Relaxed structures from a DFT study of N on O's site in amorphous InGaZnO4 of low density (5.53 g/cm³)

They can include metastable forms and reference structures, such as a clean host or a free molecule. Learned potentials proposed many of the starting structures, and made any amorphous part.

A periodic cell (Ga24In24NO95Zn24, charge -1), relaxed in r2SCAN:
168
Lattice="12.9385 0 0 0 12.9385 0 0 0 12.9385" pbc="T T T"
O 9.198 11.632 0.041
O 10.429 4.242 0.08
O 4.821 5.024 0.053
O 1.046 8.077 0.299
Ga 7.423 11.166 0.389
O 4.006 9.876 0.51
Ga 3.111 0.54 0.629
O 9.705 7.221 0.589
O 5.628 2.122 0.827
O 7.468 5.031 0.835
O 2.2 5.239 0.847
O 1.296 0.035 0.909
Ga 9.428 0.378 0.953
Zn 0.662 1.812 0.986
O 2.753 2.351 1.233
O 12.83 3.474 1.328
O 11.293 0.098 1.396
O 5.595 7.554 1.38
In 12.803 11.449 1.414
Zn 6.199 3.768 1.63
Zn 10.77 8.29 1.609
In 4.053 6.157 1.665
O 1.68 10.22 1.695
O 4.304 12.614 1.655
O 7.761 12.858 1.811
In 10.855 3.541 2.002
O 6.915 10.328 1.967
Ga 0.865 4.832 2.122
In 8.565 6.261 2.124
O 11.897 9.589 2.197
In 1.033 8.233 2.398
In 3.638 10.788 2.411
In 5.9 0.818 2.527
O 9.747 1.859 2.545
O 12.879 6.38 2.529
Ga 6.297 8.76 2.65
O 4.625 4.424 2.815
Ga 3.265 3.098 2.912
O 2.87 7.301 2.909
O 9.268 4.53 3.01
Zn 11.039 0.297 3.331
O 6.907 2.699 3.269
O 10.268 7.226 3.3
O 7.438 7.498 3.405
Zn 7.767 11.593 3.361
O 1.747 3.951 3.519
O 4.296 1.815 3.696
Ga 8.676 2.912 3.724
O 4.849 9.408 3.7
O 12.592 11.728 3.702
O 11.856 4.222 3.761
Ga 11.581 6.051 3.882
Ga 12.103 9.986 4.048
O 0.58 8.848 4.321
O 3.43 11.715 4.276
O 6.234 12.532 4.26
Zn 3.884 7.755 4.419
Zn 9.165 8.417 4.442
O 9.648 12.45 4.448
O 8.132 10.077 4.514
O 1.585 1.189 4.617
Ga 3.342 0.566 4.749
In 0.27 2.888 4.724
In 5.656 3.596 4.747
O 11.809 1.304 4.902
Zn 5.031 10.869 5.104
Zn 6.998 6.729 5.3
O 10.771 9.708 5.265
O 7.199 4.838 5.371
O 9.137 2.616 5.465
In 0.265 12.688 5.545
O 12.054 6.474 5.597
Ga 9.255 11.036 5.592
O 3.849 3.84 5.688
O 5.165 7.127 5.689
Zn 0.691 7.641 5.808
O 8.621 7.432 6.018
In 10.071 0.874 6.148
O 2.523 6.972 6.129
In 6.253 0.315 6.259
Zn 2.636 5.097 6.277
N 4.106 0.769 6.455
O 6.317 2.463 6.49
O 12.901 3.879 6.549
O 1.556 11.475 6.667
O 8.296 12.688 6.688
O 11.473 11.954 6.818
In 8.124 3.762 6.919
O 5.714 11.194 6.865
Ga 11.749 5.309 6.974
Ga 4.105 7.446 7.139
O 0.246 8.75 7.306
O 3.887 9.245 7.333
O 9.167 10.219 7.337
In 4.234 2.689 7.432
In 11.437 9.884 7.388
O 0.668 0.933 7.475
Ga 8.812 8.349 7.521
O 10.123 4.772 7.629
In 2.632 0.031 7.738
Zn 12.548 2.529 7.858
In 1.921 9.909 7.912
O 10.905 1.476 8.03
O 2.555 4.286 8.044
O 10.523 8.115 8.254
Zn 8.164 11.613 8.267
O 12.753 5.936 8.414
Ga 4.937 10.457 8.436
O 8.151 2.435 8.64
O 7.431 8.106 8.683
In 12.278 12.702 8.706
O 7.708 5.018 8.841
O 4.488 6.663 8.809
O 5.216 3.707 9.036
Ga 1.11 4.83 9.047
Zn 0.212 7.698 9.035
O 3.325 11.357 8.982
O 3.242 1.546 9.065
O 12.562 10.646 9.164
Zn 6.485 6.487 9.273
O 2.01 8.39 9.323
Ga 9.533 5.04 9.374
O 6.523 11.181 9.371
O 0.221 3.302 9.639
Ga 6.871 3.264 9.665
Zn 3.74 4.738 9.701
In 9.655 1.509 9.755
O 8.592 12.6 9.931
Ga 3.62 7.923 10.013
O 4.987 9.204 10.001
Ga 10.425 8.189 10.112
O 0.956 12.914 10.171
O 2.134 5.744 10.293
In 7.303 9.332 10.316
O 10.114 3.536 10.418
O 11.069 0.097 10.477
O 6.284 1.466 10.495
In 1.674 1.922 10.475
O 9.888 6.45 10.527
O 9.428 9.689 10.477
Ga 6.845 12.618 10.522
Zn 4.424 1.751 10.658
O 12.198 8.363 10.669
Zn 2.602 11.881 10.75
Ga 12.887 10.08 10.928
O 3.197 3.268 11.103
O 6.329 6.93 11.237
Zn 9.977 11.474 11.235
O 7.187 3.953 11.362
O 1.724 10.312 11.436
In 11.956 3.635 11.546
Zn 12.567 0.043 11.748
O 3.261 0.5 11.736
O 12.526 5.583 11.848
O 3.364 7.727 11.859
O 0.11 1.934 12.008
In 1.468 6.414 12.117
Zn 8.826 3.525 12.293
Ga 6.465 5.426 12.252
Zn 10.736 6.16 12.339
O 7.017 9.622 12.286
O 12.127 11.133 12.258
O 6.464 12.382 12.269
O 8.848 1.586 12.528
In 5.287 8.521 12.468
Zn 6.889 1.369 12.601
Zn 3.418 3.709 12.91
Ga 2.333 9.385 12.886

A periodic cell (Ga24In24NO95Zn24, charge -1), relaxed in HSE06:
168
Lattice="12.9385 0 0 0 12.9385 0 0 0 12.9385" pbc="T T T"
O 9.178 11.613 0.034
O 10.43 4.225 0.072
O 4.803 5.016 0.05
O 1.081 8.058 0.299
Ga 7.41 11.138 0.377
O 4.01 9.855 0.517
Ga 3.105 0.524 0.625
O 9.727 7.211 0.599
O 2.193 5.227 0.849
O 1.288 0.035 0.915
O 5.645 2.105 0.86
O 7.431 5.048 0.858
Ga 9.413 0.339 0.97
Zn 0.687 1.828 0.964
O 2.757 2.338 1.229
O 12.814 3.463 1.342
O 11.253 0.045 1.444
O 5.572 7.538 1.385
In 12.805 11.448 1.424
Zn 10.797 8.274 1.627
Zn 6.211 3.751 1.657
In 4.057 6.125 1.671
O 1.69 10.21 1.691
O 4.3 12.605 1.651
O 7.753 12.841 1.833
In 10.841 3.528 1.996
O 6.893 10.307 1.951
Ga 0.859 4.812 2.123
In 8.574 6.251 2.102
O 11.938 9.573 2.206
In 1.075 8.211 2.388
In 3.637 10.787 2.404
In 5.89 0.81 2.545
O 12.907 6.373 2.542
O 9.753 1.863 2.585
Ga 6.284 8.742 2.638
O 4.617 4.406 2.82
Ga 3.261 3.083 2.911
O 2.892 7.273 2.904
O 9.258 4.523 2.983
O 6.9 2.694 3.306
O 10.288 7.19 3.292
Zn 11.024 0.304 3.368
O 7.438 7.48 3.378
Zn 7.725 11.565 3.366
O 1.733 3.916 3.509
O 4.276 1.798 3.695
Ga 8.673 2.926 3.737
O 11.852 4.213 3.748
O 4.849 9.413 3.692
O 12.604 11.725 3.724
Ga 11.607 6.036 3.882
Ga 12.197 9.967 4.043
O 0.661 8.83 4.31
O 3.42 11.722 4.26
O 6.227 12.531 4.268
Zn 3.878 7.771 4.421
Zn 9.158 8.337 4.409
O 8.267 10.053 4.418
O 9.652 12.463 4.537
O 1.562 1.187 4.65
In 0.246 2.878 4.722
Ga 3.318 0.566 4.752
In 5.649 3.61 4.76
O 11.793 1.304 4.938
Zn 5.001 10.89 5.109
Zn 6.989 6.729 5.299
O 10.887 9.662 5.275
O 7.189 4.844 5.376
O 9.138 2.66 5.477
Ga 9.442 10.926 5.495
O 12.069 6.458 5.596
In 0.241 12.694 5.57
O 3.847 3.844 5.694
O 5.161 7.138 5.689
Zn 0.692 7.639 5.818
O 8.594 7.465 6.027
O 2.53 6.968 6.138
In 10.016 0.899 6.171
In 6.227 0.352 6.257
Zn 2.627 5.091 6.287
N 4.094 0.779 6.453
O 6.282 2.504 6.502
O 12.895 3.874 6.54
O 1.551 11.482 6.672
O 11.482 11.935 6.836
O 8.209 12.928 6.809
In 8.097 3.769 6.923
O 5.713 11.21 6.861
Ga 11.754 5.305 6.98
Ga 4.106 7.453 7.137
O 0.266 8.764 7.314
O 3.895 9.255 7.302
O 9.16 10.273 7.26
In 4.227 2.694 7.429
In 11.472 9.894 7.421
O 0.665 0.917 7.498
Ga 8.803 8.409 7.506
O 10.127 4.786 7.636
In 2.631 0.035 7.728
Zn 12.558 2.523 7.851
In 1.952 9.907 7.88
O 10.913 1.47 8.019
O 2.546 4.29 8.054
O 10.502 8.176 8.248
Zn 8.127 11.652 8.194
O 12.77 5.948 8.403
Ga 4.938 10.473 8.418
O 8.158 2.493 8.663
O 7.45 8.145 8.692
In 12.274 12.702 8.714
O 7.697 5.04 8.841
O 4.492 6.679 8.803
Zn 0.237 7.709 9.045
O 3.321 11.364 8.963
O 3.224 1.545 9.055
O 5.198 3.685 9.056
Ga 1.105 4.834 9.057
O 12.533 10.662 9.191
Zn 6.499 6.527 9.284
O 2.036 8.406 9.299
Ga 9.519 5.032 9.37
O 6.526 11.207 9.358
O 0.221 3.305 9.636
In 9.654 1.507 9.705
Ga 6.86 3.28 9.681
Zn 3.729 4.739 9.701
O 8.596 12.614 9.916
Ga 3.639 7.947 10.001
O 5.002 9.22 9.954
Ga 10.413 8.203 10.104
O 0.948 12.923 10.179
O 2.123 5.747 10.303
In 7.289 9.382 10.303
O 10.12 3.524 10.413
O 11.061 0.113 10.469
O 6.28 1.473 10.511
In 1.665 1.921 10.463
O 9.902 6.454 10.504
O 9.411 9.694 10.474
Ga 6.858 12.638 10.507
Zn 4.41 1.745 10.638
O 12.187 8.377 10.658
Zn 2.59 11.879 10.736
Ga 12.879 10.088 10.943
O 3.172 3.257 11.1
Zn 9.936 11.501 11.211
O 6.303 6.914 11.251
O 7.202 3.966 11.367
O 1.72 10.306 11.435
In 11.953 3.635 11.537
Zn 12.558 0.049 11.739
O 3.263 0.489 11.736
O 3.376 7.746 11.835
O 12.533 5.568 11.857
O 0.107 1.947 11.998
In 1.472 6.396 12.124
O 6.477 12.359 12.248
Zn 8.846 3.481 12.263
Ga 6.452 5.413 12.265
Zn 10.725 6.145 12.319
O 6.996 9.602 12.271
O 12.147 11.143 12.278
In 5.288 8.494 12.481
Zn 6.881 1.331 12.623
O 8.835 1.568 12.582
Zn 3.406 3.702 12.903
Ga 2.344 9.381 12.876
